Relaxed structures: Rb2AgRhCl6

The outermost plane of Rb on both faces of a (10-10) film of Rb2AgRhCl6 was replaced by Na, K or Cs. The film has 20 atoms in its cell. They relaxed, at the in-plane lattice that an earlier step gave it.

A (10-10) film of Rb2AgRhCl6, about 12 Å thick (on the ordered crystal's own axes), relaxed in PBEsol:
20
Lattice="6.9193 0 0 0 6.5964 0 0 0 22.9868" pbc="T T F"
Cl 3.46 4.805 6.606
Rb 0 4.718 6.846
Cl 1.796 2.063 7.51
Cl 5.124 2.063 7.51
Ag 3.46 0.121 8.371
Rh 3.46 3.395 8.479
Cl 1.835 4.746 9.497
Cl 5.084 4.746 9.497
Cl 3.46 1.966 10.333
Rb 0 2.076 10.464
Rb 3.46 4.52 12.523
Cl 0 4.631 12.654
Cl 1.625 1.851 13.49
Cl 5.295 1.851 13.49
Rh 0 3.201 14.507
Ag 0 6.475 14.616
Cl 1.664 4.533 15.477
Cl 5.255 4.533 15.477
Rb 3.46 1.878 16.141
Cl 0 1.792 16.38

A (10-10) film of Rb2AgRhCl6, about 12 Å thick (on the ordered crystal's own axes), with Na for the outermost Rb, relaxed in PBEsol:
20
Lattice="6.9193 0 0 0 6.5964 0 0 0 22.7753" pbc="T T F"
Cl 3.46 5.121 6.59
Cl 1.785 2.387 7.354
Cl 5.134 2.387 7.354
Na 0 4.479 7.355
Ag 3.46 0.403 8.218
Rh 3.46 3.648 8.386
Cl 1.8 4.93 9.442
Cl 5.119 4.93 9.442
Cl 3.46 2.108 10.168
Rb 0 2.05 10.339
Rb 3.46 4.547 12.437
Cl 0 4.488 12.608
Cl 1.66 1.666 13.334
Cl 5.259 1.666 13.334
Rh 0 2.949 14.389
Ag 0 6.194 14.558
Na 3.46 2.118 15.42
Cl 1.674 4.21 15.421
Cl 5.245 4.21 15.421
Cl 0 1.476 16.185

A (10-10) film of Rb2AgRhCl6, about 12 Å thick (on the ordered crystal's own axes), with K for the outermost Rb, relaxed in PBEsol:
20
Lattice="6.9193 0 0 0 6.5964 0 0 0 22.7753" pbc="T T F"
Cl 3.46 4.83 6.511
K 0 4.585 6.889
Cl 1.794 2.092 7.402
Cl 5.125 2.092 7.402
Ag 3.46 0.144 8.251
Rh 3.46 3.417 8.375
Cl 1.827 4.761 9.389
Cl 5.093 4.761 9.389
Cl 3.46 1.973 10.221
Rb 0 2.066 10.367
Rb 3.46 4.531 12.408
Cl 0 4.623 12.554
Cl 1.633 1.835 13.386
Cl 5.286 1.835 13.386
Rh 0 3.18 14.4
Ag 0 6.452 14.524
Cl 1.666 4.504 15.374
Cl 5.254 4.504 15.374
K 3.46 2.011 15.887
Cl 0 1.766 16.264

A (10-10) film of Rb2AgRhCl6, about 12 Å thick (on the ordered crystal's own axes), with Cs for the outermost Rb, relaxed in PBEsol:
20
Lattice="6.9193 0 0 0 6.5964 0 0 0 22.7753" pbc="T T F"
Cl 3.46 4.785 6.497
Cs 0 4.9 6.587
Cl 1.796 2.041 7.403
Cl 5.124 2.041 7.403
Ag 3.46 0.104 8.275
Rh 3.46 3.376 8.374
Cl 1.843 4.729 9.398
Cl 5.076 4.729 9.398
Cl 3.46 1.953 10.23
Rb 0 2.084 10.347
Rb 3.46 4.512 12.428
Cl 0 4.643 12.546
Cl 1.617 1.867 13.377
Cl 5.303 1.867 13.377
Rh 0 3.221 14.401
Ag 0 6.493 14.5
Cl 1.664 4.555 15.373
Cl 5.255 4.555 15.373
Cs 3.46 1.696 16.188
Cl 0 1.812 16.279
